Relaxed structures from a DFT study of interstitial H at the inversion domain boundary of the type IDB* on (10-10) in InN (P63mc)

They can include metastable forms and reference structures, such as a clean host or a free molecule. Learned potentials proposed many of the starting structures, and made any amorphous part.

A guest at one site (HIn144N144, charge +1), relaxed in r2SCAN:
289
Lattice="10.6427 0 0 0 11.4441 0 0 0 36.9844" pbc="T T T"
N 3.557 3.574 0.947
N 7.087 3.574 0.947
In 0.001 5.74 0.948
In 3.551 5.744 0.946
In 7.093 5.744 0.946
In 0.001 0.018 0.952
In 3.55 0.016 0.954
In 7.094 0.016 0.954
N 0.001 3.568 0.958
N 0.001 9.293 0.96
N 3.549 9.291 0.962
N 7.095 9.291 0.962
In 1.789 2.873 1.941
In 8.855 2.873 1.941
N 1.774 0.704 1.99
N 5.322 0.708 1.988
N 8.87 0.704 1.99
In 5.322 2.877 1.97
N 1.774 6.433 1.978
N 5.322 6.43 1.983
N 8.87 6.433 1.978
In 1.774 8.603 1.97
In 5.322 8.6 1.976
In 8.87 8.603 1.97
In 1.773 0.009 4.032
In 5.322 0.016 4.03
In 8.871 0.009 4.032
N 1.803 3.577 4.002
N 5.322 3.565 4.03
N 8.841 3.577 4.003
In 1.793 5.747 4.013
In 5.322 5.738 4.022
In 8.851 5.747 4.013
N 1.769 9.28 4.036
N 5.322 9.291 4.034
N 8.876 9.28 4.036
In 0.001 2.878 4.874
In 3.554 2.857 5.037
In 7.09 2.857 5.037
In 0.001 8.577 5.04
In 3.551 8.601 5.046
In 7.093 8.601 5.046
N 0.001 0.72 5.072
N 3.546 0.695 5.063
N 7.099 0.695 5.064
N 0.001 6.384 5.06
N 3.552 6.433 5.054
N 7.093 6.433 5.054
In 3.539 0.015 7.12
In 7.105 0.014 7.12
H 0.002 2.404 7.089
N 0.001 3.432 7.109
N 3.577 3.592 7.081
N 7.067 3.592 7.081
In 0.001 5.787 7.109
In 3.569 5.756 7.101
In 7.075 5.756 7.101
N 0.001 9.258 7.107
N 3.539 9.289 7.107
N 7.105 9.289 7.107
In 0.001 11.416 7.126
N 1.765 0.733 8.105
N 5.322 0.684 8.109
N 8.879 0.733 8.105
In 5.322 2.889 8.11
N 1.771 6.35 8.118
N 8.874 6.35 8.118
N 5.322 6.43 8.115
In 1.782 8.592 8.114
In 5.322 8.637 8.114
In 8.862 8.592 8.114
In 1.908 2.944 8.196
In 8.736 2.944 8.195
In 1.769 0.661 10.28
In 5.321 0.66 10.278
In 8.873 0.66 10.28
N 1.784 2.877 10.311
N 5.321 2.87 10.266
N 8.859 2.877 10.311
In 1.776 6.378 10.298
In 5.321 6.401 10.281
In 8.867 6.378 10.297
N 1.776 8.58 10.263
N 5.321 8.606 10.268
N 8.867 8.581 10.263
In 0 3.552 11.294
In 3.568 3.552 11.3
In 7.075 3.552 11.3
N 0 5.71 11.283
N 3.555 5.714 11.279
N 7.088 5.714 11.279
In 0 9.259 11.264
In 3.547 9.269 11.269
In 7.096 9.269 11.269
N 0 11.426 11.272
N 3.544 11.435 11.271
N 7.099 11.434 11.271
In 0 0.685 13.335
In 3.547 0.688 13.334
In 7.095 0.688 13.334
N 0 2.853 13.328
N 3.552 2.855 13.335
N 7.091 2.855 13.335
In 0 6.416 13.344
In 3.549 6.417 13.34
In 7.093 6.417 13.34
N 0 8.582 13.313
N 3.546 8.582 13.316
N 7.096 8.582 13.316
N 1.775 5.716 14.343
N 5.321 5.717 14.346
N 8.868 5.716 14.343
In 1.773 9.268 14.348
In 5.321 9.268 14.347
In 8.869 9.268 14.348
N 1.774 11.438 14.341
N 5.321 11.438 14.341
N 8.869 11.438 14.341
In 1.774 3.545 14.356
In 5.321 3.547 14.367
In 8.868 3.545 14.357
In 1.773 0.685 16.399
In 5.321 0.684 16.4
In 8.868 0.685 16.399
N 1.773 2.855 16.395
N 5.321 2.853 16.402
N 8.868 2.855 16.395
In 1.774 6.408 16.401
In 5.321 6.409 16.403
In 8.868 6.408 16.401
N 1.773 8.577 16.388
N 5.321 8.579 16.389
N 8.869 8.577 16.388
In -0.001 3.546 17.423
In 3.546 3.546 17.425
In 7.096 3.546 17.426
N 0 5.716 17.414
N 3.547 5.716 17.415
N 7.095 5.716 17.415
In -0.001 9.268 17.419
In 3.547 9.268 17.419
In 7.095 9.268 17.419
N 0 11.438 17.413
N 3.547 11.438 17.413
N 7.095 11.438 17.413
In -0.001 0.685 19.467
In 3.547 0.685 19.467
In 7.095 0.685 19.467
N -0.001 2.855 19.464
N 3.546 2.855 19.466
N 7.095 2.855 19.466
In -0.001 6.408 19.468
In 3.547 6.408 19.468
In 7.095 6.408 19.468
N -0.001 8.578 19.461
N 3.547 8.578 19.461
N 7.095 8.578 19.461
In 1.773 3.548 20.49
In 5.321 3.548 20.489
In 8.869 3.548 20.49
N 1.773 5.718 20.484
N 5.321 5.718 20.485
N 8.869 5.718 20.484
In 1.773 9.27 20.487
In 5.321 9.27 20.487
In 8.868 9.27 20.487
N 1.773 11.44 20.484
N 5.321 11.44 20.484
N 8.868 11.44 20.484
In 1.773 0.688 22.536
In 5.321 0.688 22.536
In 8.868 0.688 22.536
N 1.773 2.858 22.534
N 5.321 2.858 22.534
N 8.868 2.858 22.534
In 1.773 6.41 22.537
In 5.321 6.41 22.537
In 8.868 6.41 22.537
N 1.773 8.581 22.532
N 5.321 8.581 22.532
N 8.868 8.581 22.532
In -0.001 3.556 23.55
In 3.547 3.556 23.55
In 7.095 3.556 23.55
In -0.001 9.278 23.549
In 3.547 9.278 23.549
In 7.094 9.278 23.549
N -0.001 0 23.554
N 3.547 0 23.554
N 7.094 0 23.554
N -0.001 5.722 23.554
N 3.547 5.722 23.554
N 7.095 5.722 23.554
In -0.001 0.691 25.61
In 3.547 0.691 25.61
In 7.095 0.691 25.61
N -0.001 2.855 25.598
N 3.547 2.855 25.598
N 7.095 2.855 25.598
In -0.001 6.414 25.61
In 3.547 6.414 25.61
In 7.095 6.414 25.61
N -0.001 8.578 25.598
N 3.547 8.578 25.598
N 7.095 8.578 25.598
N 1.773 0.017 26.6
N 5.321 0.017 26.6
N 8.868 0.017 26.6
In 1.773 3.533 26.595
In 5.321 3.533 26.595
In 8.868 3.533 26.595
N 1.773 5.739 26.599
N 5.321 5.739 26.599
N 8.868 5.739 26.599
In 1.773 9.255 26.595
In 5.321 9.255 26.595
In 8.868 9.255 26.595
In 1.774 0.041 28.758
In 5.321 0.041 28.758
In 8.869 0.041 28.758
N 1.773 3.558 28.756
N 5.321 3.557 28.757
N 8.869 3.558 28.756
In 1.774 5.764 28.757
In 5.321 5.764 28.757
In 8.869 5.764 28.757
N 1.774 9.279 28.757
N 5.321 9.279 28.757
N 8.869 9.279 28.757
In 0 2.882 29.742
In 3.547 2.882 29.741
In 7.095 2.882 29.741
In 0 8.604 29.743
In 3.547 8.605 29.743
In 7.095 8.605 29.743
N 0 0.718 29.76
N 3.547 0.718 29.76
N 7.095 0.718 29.76
N 0 6.44 29.759
N 3.547 6.44 29.758
N 7.095 6.44 29.758
In 0 0.015 31.805
In 3.548 0.015 31.804
In 7.096 0.015 31.804
N 0 3.571 31.802
N 3.547 3.571 31.8
N 7.096 3.571 31.8
In 0 5.738 31.803
In 3.547 5.738 31.802
In 7.096 5.738 31.802
N 0 9.293 31.803
N 3.548 9.293 31.803
N 7.096 9.293 31.803
N 1.774 0.712 32.826
N 5.322 0.711 32.825
N 8.869 0.712 32.826
In 1.774 2.882 32.814
In 5.322 2.882 32.811
In 8.869 2.882 32.814
N 1.774 6.434 32.823
N 5.322 6.435 32.822
N 8.869 6.434 32.823
In 1.774 8.605 32.817
In 5.322 8.605 32.816
In 8.869 8.605 32.817
In 1.774 0.019 34.867
In 5.322 0.019 34.867
In 8.869 0.019 34.867
N 1.775 3.572 34.871
N 5.322 3.574 34.865
N 8.869 3.572 34.871
In 1.774 5.742 34.864
In 5.322 5.743 34.863
In 8.869 5.742 34.864
N 1.774 9.294 34.874
N 5.322 9.294 34.873
N 8.869 9.294 34.874
N 0 0.711 35.898
N 3.548 0.71 35.899
N 7.096 0.71 35.899
In 0 2.881 35.88
In 3.552 2.88 35.877
In 7.092 2.88 35.877
N 0 6.432 35.895
N 3.548 6.434 35.893
N 7.095 6.434 35.893
In 0 8.603 35.886
In 3.548 8.604 35.887
In 7.095 8.604 35.887

A guest at one site (HIn144N144, charge +1), relaxed in r2SCAN:
289
Lattice="10.6427 0 0 0 11.4441 0 0 0 36.9844" pbc="T T T"
N 3.574 3.558 0.944
N 7.071 3.558 0.944
In 0.001 5.892 0.904
In 3.551 5.731 0.958
In 7.094 5.731 0.958
N 0.001 9.251 0.959
N 3.558 9.256 0.958
N 7.087 9.256 0.958
In 0.001 11.42 0.981
In 3.571 11.414 0.954
In 7.074 11.414 0.954
N 0.001 3.61 1.151
N 1.789 0.634 1.991
N 8.855 0.635 1.991
N 5.322 0.686 1.993
In 1.917 2.764 2.011
In 8.728 2.764 2.011
In 5.322 2.855 1.996
N 1.777 6.417 1.98
N 5.322 6.398 1.99
N 8.868 6.417 1.98
In 1.788 8.594 1.997
In 5.322 8.566 1.997
In 8.857 8.594 1.997
H 0.001 3.969 2.119
N 1.775 3.539 4.012
N 5.322 3.543 4.038
N 8.869 3.539 4.013
In 1.779 5.719 4.037
In 5.322 5.715 4.046
In 8.866 5.719 4.037
N 1.775 9.259 4.043
N 5.322 9.268 4.037
N 8.869 9.259 4.043
In 5.322 11.439 4.05
In 1.778 11.423 4.067
In 8.866 11.423 4.067
N 0.001 0.68 5.059
N 3.549 0.689 5.063
N 7.095 0.689 5.063
In 0.001 2.843 5.055
In 3.55 2.856 5.074
In 7.094 2.856 5.074
N 0.001 6.394 5.051
N 3.547 6.402 5.057
N 7.097 6.402 5.057
In 0.001 8.563 5.064
In 3.552 8.57 5.066
In 7.092 8.57 5.066
In 0 0.002 7.131
In 3.549 0.004 7.131
In 7.094 0.004 7.131
N 0 3.558 7.09
N 3.547 3.564 7.106
N 7.097 3.564 7.106
In 0 5.724 7.123
In 3.547 5.729 7.128
In 7.097 5.729 7.128
N 0 9.281 7.099
N 3.548 9.283 7.103
N 7.095 9.283 7.103
N 1.774 0.682 8.109
N 5.322 0.685 8.111
N 8.87 0.682 8.109
In 1.771 2.889 8.111
In 5.322 2.891 8.115
In 8.872 2.889 8.111
N 1.772 6.404 8.107
N 5.322 6.406 8.108
N 8.872 6.404 8.107
In 1.774 8.611 8.112
In 5.322 8.613 8.114
In 8.87 8.611 8.112
In 1.773 0.667 10.279
In 5.321 0.667 10.28
In 8.869 0.667 10.279
N 1.772 2.874 10.264
N 5.321 2.874 10.267
N 8.869 2.874 10.264
In 1.773 6.388 10.277
In 5.321 6.388 10.278
In 8.869 6.388 10.277
N 1.773 8.595 10.265
N 5.321 8.595 10.266
N 8.869 8.595 10.265
In 0 3.548 11.263
In 3.546 3.548 11.262
In 7.096 3.548 11.262
N 0 5.712 11.271
N 3.547 5.713 11.27
N 7.095 5.713 11.27
In 0 9.27 11.262
In 3.547 9.27 11.263
In 7.095 9.27 11.263
N 0 11.434 11.271
N 3.547 11.434 11.271
N 7.095 11.434 11.271
In -0.001 0.693 13.326
In 3.547 0.694 13.326
In 7.095 0.694 13.326
N -0.001 2.86 13.313
N 3.546 2.861 13.313
N 7.095 2.861 13.313
In -0.001 6.416 13.326
In 3.547 6.416 13.325
In 7.095 6.416 13.325
N -0.001 8.583 13.313
N 3.547 8.583 13.313
N 7.095 8.583 13.313
In 1.773 3.549 14.339
In 5.321 3.549 14.338
In 8.868 3.549 14.339
N 1.773 5.72 14.337
N 5.321 5.72 14.336
N 8.868 5.72 14.337
In 1.773 9.271 14.338
In 5.321 9.271 14.338
In 8.868 9.271 14.339
N 1.773 11.442 14.338
N 5.321 11.442 14.337
N 8.868 11.442 14.338
In 1.773 0.691 16.389
In 5.321 0.691 16.389
In 8.868 0.691 16.389
N 1.773 2.861 16.386
N 5.321 2.861 16.385
N 8.868 2.861 16.386
In 1.773 6.413 16.389
In 5.321 6.413 16.388
In 8.868 6.413 16.389
N 1.773 8.583 16.385
N 5.321 8.583 16.385
N 8.868 8.583 16.385
N -0.001 0 17.409
N 3.547 0 17.409
N 7.094 0 17.409
In -0.001 3.552 17.41
In 3.547 3.552 17.409
In 7.094 3.552 17.409
N -0.001 5.722 17.409
N 3.547 5.722 17.409
N 7.094 5.722 17.409
In -0.001 9.274 17.409
In 3.547 9.274 17.409
In 7.094 9.274 17.409
In -0.001 0.693 19.458
In 3.547 0.693 19.457
In 7.094 0.693 19.457
N -0.001 2.864 19.458
N 3.547 2.864 19.458
N 7.094 2.864 19.458
In -0.001 6.415 19.457
In 3.547 6.415 19.457
In 7.094 6.415 19.457
N -0.001 8.586 19.458
N 3.547 8.586 19.458
N 7.094 8.586 19.458
N 1.773 0.004 20.481
N 5.321 0.004 20.482
N 8.868 0.004 20.481
In 1.773 3.556 20.478
In 5.321 3.556 20.478
In 8.868 3.556 20.478
N 1.773 5.726 20.481
N 5.321 5.726 20.481
N 8.868 5.726 20.481
In 1.773 9.278 20.478
In 5.321 9.278 20.478
In 8.868 9.278 20.478
In 1.774 0.697 22.528
In 5.321 0.697 22.528
In 8.868 0.697 22.528
N 1.774 2.868 22.531
N 5.321 2.868 22.531
N 8.868 2.868 22.531
In 1.773 6.419 22.527
In 5.321 6.419 22.527
In 8.868 6.419 22.527
N 1.774 8.59 22.53
N 5.321 8.59 22.53
N 8.868 8.59 22.53
In 0 3.566 23.541
In 3.547 3.566 23.542
In 7.095 3.566 23.542
In 0 9.288 23.54
In 3.547 9.288 23.541
In 7.095 9.288 23.541
N 0 0.011 23.553
N 3.547 0.011 23.554
N 7.095 0.011 23.554
N 0 5.733 23.552
N 3.547 5.733 23.552
N 7.095 5.733 23.552
In 0 0.703 25.603
In 3.547 0.703 25.604
In 7.095 0.703 25.604
N 0 2.867 25.597
N 3.547 2.868 25.599
N 7.095 2.868 25.599
In 0 6.425 25.602
In 3.548 6.425 25.602
In 7.095 6.425 25.602
N 0 8.59 25.596
N 3.548 8.59 25.597
N 7.095 8.59 25.597
N 1.773 0.031 26.601
N 5.321 0.032 26.602
N 8.869 0.031 26.601
In 1.773 3.545 26.59
In 5.321 3.544 26.592
In 8.87 3.545 26.59
N 5.321 5.75 26.598
N 1.774 5.751 26.598
N 8.869 5.751 26.598
In 1.774 9.269 26.588
In 5.321 9.27 26.589
In 8.869 9.269 26.588
In 5.322 5.776 28.75
In 1.774 0.053 28.754
In 5.322 0.053 28.756
In 8.871 0.053 28.754
N 1.773 3.569 28.76
N 5.322 3.568 28.763
N 8.872 3.569 28.76
In 1.774 5.776 28.751
In 8.87 5.776 28.751
N 1.774 9.291 28.756
N 5.322 9.291 28.756
N 8.87 9.291 28.756
In 0.001 2.892 29.743
In 3.546 2.891 29.74
In 7.099 2.891 29.74
In 0.001 8.615 29.737
In 3.548 8.615 29.736
In 7.096 8.615 29.736
N 0.001 0.728 29.767
N 3.547 0.727 29.765
N 7.098 0.727 29.765
N 0.001 6.45 29.76
N 3.549 6.45 29.757
N 7.096 6.45 29.757
In 0.001 0.021 31.806
In 3.546 0.02 31.804
In 7.099 0.02 31.804
N 0.001 3.577 31.816
N 3.543 3.575 31.812
N 7.102 3.575 31.812
In 0.001 5.745 31.798
In 3.551 5.744 31.794
In 7.094 5.744 31.794
N 0.001 9.298 31.804
N 3.548 9.298 31.802
N 7.097 9.298 31.802
N 1.772 0.717 32.84
N 5.322 0.711 32.826
N 8.873 0.717 32.84
In 1.774 2.885 32.821
In 5.323 2.88 32.808
In 8.871 2.885 32.821
N 1.778 6.436 32.819
N 5.322 6.434 32.822
N 8.867 6.436 32.819
In 1.776 8.609 32.811
In 5.322 8.605 32.81
In 8.869 8.609 32.811
In 1.78 0.019 34.878
In 5.323 0.005 34.861
In 8.865 0.019 34.878
N 1.771 3.572 34.909
N 5.323 3.568 34.863
N 8.874 3.572 34.909
In 1.79 5.747 34.853
In 5.323 5.738 34.861
In 8.855 5.747 34.853
N 1.78 9.298 34.872
N 5.323 9.282 34.87
N 8.865 9.298 34.872
N 0.001 6.441 35.845
N 0.001 0.725 35.937
N 3.554 0.696 35.904
N 7.091 0.696 35.904
In 0.001 2.865 35.852
In 3.567 2.862 35.886
In 7.078 2.862 35.886
N 3.551 6.419 35.897
N 7.094 6.419 35.897
In 0.001 8.62 35.872
In 3.552 8.589 35.888
In 7.093 8.589 35.888

A guest at one site (HIn144N144, charge +1), relaxed in r2SCAN:
289
Lattice="10.6427 0 0 0 11.4441 0 0 0 36.9844" pbc="T T T"
H 0.993 3.939 0.355
N 0.165 3.61 0.877
N 7.131 3.564 0.944
In 7.104 0.01 0.955
N 3.542 3.546 0.975
In 3.538 5.727 0.973
In 7.076 5.741 0.958
In 10.597 5.885 0.996
N 0.001 9.256 0.966
N 3.555 9.268 0.962
N 7.093 9.287 0.961
In 0.021 11.426 0.958
In 3.573 11.432 0.96
N 1.79 0.648 2.005
N 5.338 0.704 1.987
N 8.903 0.72 1.972
In 5.341 2.872 1.986
In 8.839 2.86 2.006
N 1.768 6.424 2.002
N 5.311 6.414 1.993
N 8.824 6.437 2.016
In 1.789 8.602 2.003
In 5.325 8.588 1.995
In 8.854 8.617 2.002
In 1.875 2.78 2.113
In 5.339 0.014 4.045
In 8.892 0.021 4.048
N 5.346 3.564 4.03
N 8.915 3.571 4.011
N 5.332 9.287 4.037
N 8.88 9.297 4.043
N 1.801 3.568 4.082
In 1.784 5.742 4.059
In 5.331 5.737 4.051
In 8.875 5.748 4.067
N 1.787 9.27 4.051
In 1.793 11.431 4.077
N 0.018 0.703 5.067
N 3.569 0.704 5.065
N 7.117 0.711 5.054
In 0.022 2.866 5.086
In 3.589 2.87 5.092
In 7.119 2.875 5.058
N 0.008 6.425 5.069
N 3.56 6.421 5.069
N 7.101 6.429 5.07
In 0.008 8.593 5.072
In 3.566 8.588 5.073
In 7.104 8.599 5.068
In 0.013 0.021 7.138
In 3.566 0.021 7.136
In 7.112 0.026 7.126
N 0.013 3.583 7.113
N 3.569 3.583 7.12
N 7.117 3.582 7.094
In 0.012 5.748 7.139
In 3.561 5.748 7.138
In 7.106 5.749 7.136
N 0.011 9.301 7.109
N 3.561 9.301 7.11
N 7.107 9.305 7.106
N 1.789 0.701 8.112
N 5.34 0.703 8.111
N 8.882 0.702 8.113
In 1.79 2.907 8.121
In 5.346 2.909 8.12
In 8.883 2.908 8.121
N 1.786 6.423 8.116
N 5.335 6.424 8.117
N 8.88 6.424 8.116
In 1.786 8.63 8.119
In 5.335 8.631 8.12
In 8.879 8.631 8.119
In 1.784 0.68 10.283
In 5.333 0.68 10.281
In 8.878 0.68 10.283
N 1.783 2.887 10.271
N 5.334 2.887 10.27
N 8.878 2.887 10.271
In 1.783 6.404 10.285
In 5.331 6.404 10.286
In 8.878 6.404 10.285
N 1.783 8.61 10.271
N 5.331 8.61 10.272
N 8.877 8.61 10.271
N 0.009 0.004 11.273
N 3.558 0.004 11.272
N 7.105 0.003 11.274
In 0.009 3.561 11.268
In 3.558 3.561 11.267
In 7.105 3.562 11.271
N 0.009 5.725 11.274
N 3.557 5.725 11.275
N 7.104 5.726 11.276
In 0.009 9.283 11.268
In 3.556 9.284 11.268
In 7.104 9.284 11.27
In 0.006 0.703 13.33
In 3.554 0.704 13.329
In 7.101 0.703 13.331
N 0.006 2.87 13.317
N 3.554 2.87 13.316
N 7.101 2.87 13.318
In 0.006 6.426 13.331
In 3.554 6.425 13.331
In 7.101 6.426 13.332
N 0.006 8.592 13.317
N 3.553 8.592 13.317
N 7.101 8.592 13.318
N 1.78 0.006 14.338
N 5.327 0.006 14.339
N 8.875 0.006 14.339
In 1.78 3.557 14.342
In 5.327 3.557 14.343
In 8.875 3.557 14.343
N 1.78 5.728 14.339
N 5.327 5.728 14.34
N 8.875 5.728 14.34
In 1.779 9.28 14.342
In 5.327 9.279 14.343
In 8.875 9.279 14.343
In 1.776 0.695 16.391
In 5.324 0.695 16.392
In 8.872 0.695 16.392
N 1.776 2.865 16.387
N 5.323 2.865 16.388
N 8.871 2.865 16.388
In 1.776 6.417 16.392
In 5.324 6.417 16.393
In 8.872 6.417 16.393
N 1.776 8.587 16.387
N 5.323 8.587 16.388
N 8.871 8.587 16.388
N 0.003 0.003 17.41
N 3.55 0.003 17.41
N 7.098 0.003 17.41
In 0.002 3.555 17.412
In 3.55 3.555 17.412
In 7.097 3.555 17.412
N 0.003 5.725 17.41
N 3.55 5.725 17.41
N 7.098 5.725 17.41
In 0.002 9.277 17.412
In 3.549 9.277 17.412
In 7.097 9.277 17.412
In -0.001 0.693 19.459
In 3.547 0.693 19.459
In 7.094 0.692 19.459
N 3.546 2.863 19.458
N 7.094 2.863 19.458
N 10.641 2.863 19.458
In -0.001 6.415 19.459
In 3.547 6.415 19.459
In 7.094 6.415 19.459
N 3.546 8.585 19.458
N 7.094 8.585 19.458
N 10.641 8.585 19.458
N 1.773 0.002 20.481
N 5.32 0.002 20.481
N 8.868 0.002 20.481
In 1.772 3.554 20.479
In 5.32 3.554 20.479
In 8.867 3.554 20.479
N 1.773 5.724 20.481
N 5.32 5.724 20.481
N 8.868 5.724 20.481
In 1.772 9.276 20.479
In 5.32 9.276 20.479
In 8.867 9.276 20.479
In 1.769 0.692 22.528
In 5.317 0.692 22.528
In 8.865 0.692 22.528
N 1.768 2.862 22.528
N 5.317 2.862 22.529
N 8.864 2.862 22.529
In 1.769 6.414 22.528
In 5.317 6.414 22.529
In 8.865 6.414 22.529
N 1.769 8.584 22.529
N 5.317 8.584 22.529
N 8.864 8.584 22.529
In 3.542 3.559 23.539
In 7.09 3.559 23.54
In 10.638 3.559 23.541
In 3.543 9.281 23.54
In 7.09 9.281 23.54
In 10.638 9.281 23.541
N 3.543 0.003 23.551
N 7.091 0.004 23.552
N 10.638 0.003 23.552
N 3.543 5.725 23.551
N 7.091 5.725 23.552
N 10.638 5.725 23.552
In 3.54 0.692 25.602
In 7.088 0.692 25.603
In 10.635 0.692 25.603
N 3.538 2.856 25.592
N 7.087 2.857 25.594
N 10.635 2.856 25.594
In 3.54 6.415 25.602
In 7.088 6.414 25.603
In 10.635 6.414 25.603
N 3.539 8.578 25.593
N 7.088 8.578 25.594
N 10.635 8.578 25.594
N 1.766 0.017 26.598
N 5.313 0.017 26.597
N 8.861 0.018 26.598
In 1.766 3.534 26.586
In 5.312 3.534 26.584
In 8.861 3.533 26.587
N 1.766 5.74 26.598
N 5.313 5.741 26.597
N 8.861 5.74 26.599
In 1.766 9.255 26.587
In 5.313 9.255 26.586
In 8.861 9.255 26.587
In 1.763 0.035 28.752
In 5.309 0.035 28.75
In 8.858 0.035 28.752
N 1.762 3.552 28.754
N 5.304 3.552 28.75
N 8.856 3.551 28.755
In 1.762 5.759 28.752
In 5.308 5.759 28.751
In 8.857 5.758 28.753
N 1.763 9.273 28.754
N 5.309 9.273 28.753
N 8.858 9.273 28.755
In 3.534 2.874 29.735
In 7.077 2.873 29.726
In 10.632 2.872 29.733
In 3.536 8.596 29.736
In 7.082 8.596 29.733
In 10.632 8.596 29.735
N 3.536 0.709 29.761
N 7.083 0.709 29.758
N 10.632 0.708 29.761
N 3.535 6.431 29.762
N 7.082 6.431 29.759
N 10.631 6.431 29.761
N 3.532 3.557 31.803
N 7.065 3.558 31.792
N 10.629 3.552 31.803
In 3.533 5.724 31.801
In 7.076 5.725 31.798
In 10.628 5.72 31.798
N 3.535 9.276 31.803
N 7.08 9.276 31.801
N 10.631 9.276 31.803
In 3.535 11.443 31.798
In 7.078 11.442 31.795
In 10.632 11.442 31.799
N 1.762 0.696 32.828
N 5.308 0.692 32.828
N 8.854 0.693 32.822
In 1.764 2.867 32.81
In 5.301 2.862 32.815
In 8.838 2.862 32.779
N 1.757 6.408 32.832
N 5.305 6.416 32.83
N 8.854 6.41 32.824
In 1.762 8.58 32.811
In 5.308 8.587 32.816
In 8.855 8.579 32.805
N 8.82 3.557 34.843
In 8.836 11.414 34.85
N 1.737 3.542 34.891
N 5.29 3.551 34.877
In 1.752 5.722 34.871
In 5.3 5.722 34.869
In 8.849 5.731 34.866
N 1.769 9.261 34.871
N 5.308 9.269 34.876
N 8.851 9.255 34.867
In 1.779 11.424 34.858
In 5.308 11.438 34.866
In 10.566 2.764 35.747
N 10.625 0.637 35.886
N 3.536 0.683 35.903
N 7.085 0.689 35.894
In 3.526 2.849 35.898
In 7.064 2.855 35.875
N 3.526 6.399 35.907
N 7.077 6.411 35.899
N 10.621 6.417 35.905
In 3.539 8.572 35.896
In 7.079 8.582 35.895
In 10.632 8.596 35.882
